Relaxed surfaces of V3W3B8 (Pmm2)

Miller indices refer to the conventional cell with roughly a = 3.0 Å, b = 3.1 Å, c = 13.7 Å. A slab's termination, or an adsorbate's site, needn't be the most stable one. Unless it was free, the lattice is the bulk crystal's, which may come from another functional.

A (001) slab (16 B, 6 V and 6 W atoms), relaxed in RPBE with the first 14 atoms held:
28
Lattice="4.3716 0 0 -0.1025 4.3704 0 0 0 26.6036" pbc="T T F"
W 0 0 6.236
W 2.135 2.185 6.236
B 2.186 0 6.786
B -0.051 2.185 6.786
B 3.253 1.093 7.803
B 1.016 3.278 7.803
V 1.067 1.093 8.696
V 3.202 3.278 8.696
B 3.253 1.093 9.552
B 1.016 3.278 9.552
B 2.186 0 10.478
B -0.051 2.185 10.478
V 0 0 11.147
V 2.135 2.185 11.147
W 2.186 0 12.842
W -0.051 2.185 12.842
B 0 0 13.593
B 2.135 2.185 13.593
B 1.067 1.093 14.554
B 3.202 3.278 14.554
V 3.253 1.093 15.393
V 1.016 3.278 15.393
B 1.067 1.093 16.298
B 3.202 3.278 16.298
B 0 0 17.325
B 2.135 2.185 17.325
W 2.186 0 17.859
W -0.051 2.185 17.859

A (001) slab with CO added as an adsorbate (32 B, 1 C, 1 O, 12 V and 12 W atoms), relaxed in RPBE with the first 28 atoms held:
58
Lattice="4.2691 4.3704 0 -4.4741 4.3704 0 0 0 26.6036" pbc="T T F"
W -0.051 2.185 6.242
W -2.288 4.37 6.242
W 2.083 4.37 6.242
W -0.154 6.556 6.242
B 0 0 6.777
B -2.237 2.185 6.777
B 2.135 2.185 6.777
B -0.103 4.37 6.777
B 1.067 1.093 7.803
B -1.17 3.278 7.803
B 3.202 3.278 7.803
B 0.965 5.463 7.803
V -1.119 1.093 8.707
V -3.356 3.278 8.707
V 1.016 3.278 8.707
V -1.221 5.463 8.707
B 1.067 1.093 9.549
B -1.17 3.278 9.549
B 3.202 3.278 9.549
B 0.965 5.463 9.549
B 0 0 10.509
B -2.237 2.185 10.509
B 2.135 2.185 10.509
B -0.103 4.37 10.509
W -0.051 2.185 11.25
W -2.288 4.37 11.25
W 2.083 4.37 11.25
W -0.154 6.556 11.25
V 0 0 12.947
V 2.133 2.184 12.946
V -0.102 4.371 12.938
V 2.031 6.554 12.941
B -0.052 2.186 13.621
B -2.287 4.37 13.621
B 2.083 4.368 13.625
B -0.156 6.556 13.625
B -1.117 1.092 14.55
B -3.356 3.279 14.55
B 1.015 3.275 14.551
B -1.224 5.462 14.551
V 1.063 1.088 15.4
V -1.171 3.276 15.41
V 3.2 3.276 15.436
V 0.962 5.46 15.405
B -1.101 1.096 16.296
B -3.353 3.295 16.296
B 1.003 3.273 16.297
B -1.226 5.45 16.297
B 2.059 4.397 17.256
B -0.127 6.533 17.256
B -0.038 2.169 17.352
B -2.305 4.383 17.352
W -2.233 2.189 17.829
W 2.158 2.209 17.931
W -0.109 4.364 17.853
W 4.255 4.356 17.902
C 3.006 3.082 19.51
O 3.726 3.824 20.156

A (001) slab with CO added as an adsorbate (32 B, 1 C, 1 O, 12 V and 12 W atoms), relaxed in RPBE with the first 28 atoms held:
58
Lattice="4.2691 4.3704 0 -4.4741 4.3704 0 0 0 26.6036" pbc="T T F"
W 0 0 6.236
W -2.237 2.185 6.236
W 2.135 2.185 6.236
W -0.103 4.37 6.236
B -0.051 2.185 6.786
B -2.288 4.37 6.786
B 2.083 4.37 6.786
B -0.154 6.556 6.786
B -1.119 1.093 7.803
B -3.356 3.278 7.803
B 1.016 3.278 7.803
B -1.221 5.463 7.803
V 1.067 1.093 8.696
V -1.17 3.278 8.696
V 3.202 3.278 8.696
V 0.965 5.463 8.696
B -1.119 1.093 9.552
B -3.356 3.278 9.552
B 1.016 3.278 9.552
B -1.221 5.463 9.552
B -0.051 2.185 10.478
B -2.288 4.37 10.478
B 2.083 4.37 10.478
B -0.154 6.556 10.478
V 0 0 11.147
V -2.237 2.185 11.147
V 2.135 2.185 11.147
V -0.103 4.37 11.147
W -0.052 2.185 12.846
W -2.29 4.369 12.84
W 2.082 4.369 12.845
W -0.153 6.556 12.838
B -0.104 4.372 13.591
B 4.267 4.369 13.596
B -2.338 6.554 13.591
B 2.031 6.553 13.596
B 1.067 1.093 14.553
B -1.169 3.278 14.553
B 3.199 3.276 14.554
B 0.963 5.46 14.554
V 1.011 3.273 15.39
V -1.223 5.461 15.4
V 3.149 5.461 15.43
V 0.909 7.644 15.396
B 1.071 1.11 16.296
B -1.152 3.282 16.296
B 0.951 5.457 16.297
B -1.278 7.634 16.297
B -2.262 2.212 17.258
B -4.447 4.346 17.259
B 2.118 2.198 17.363
B -0.09 4.354 17.363
W -2.285 4.374 17.824
W -0.16 6.549 17.85
W -0.065 2.171 17.895
W 2.106 4.394 17.926
C 2.953 5.267 19.505
O -0.598 1.636 20.154
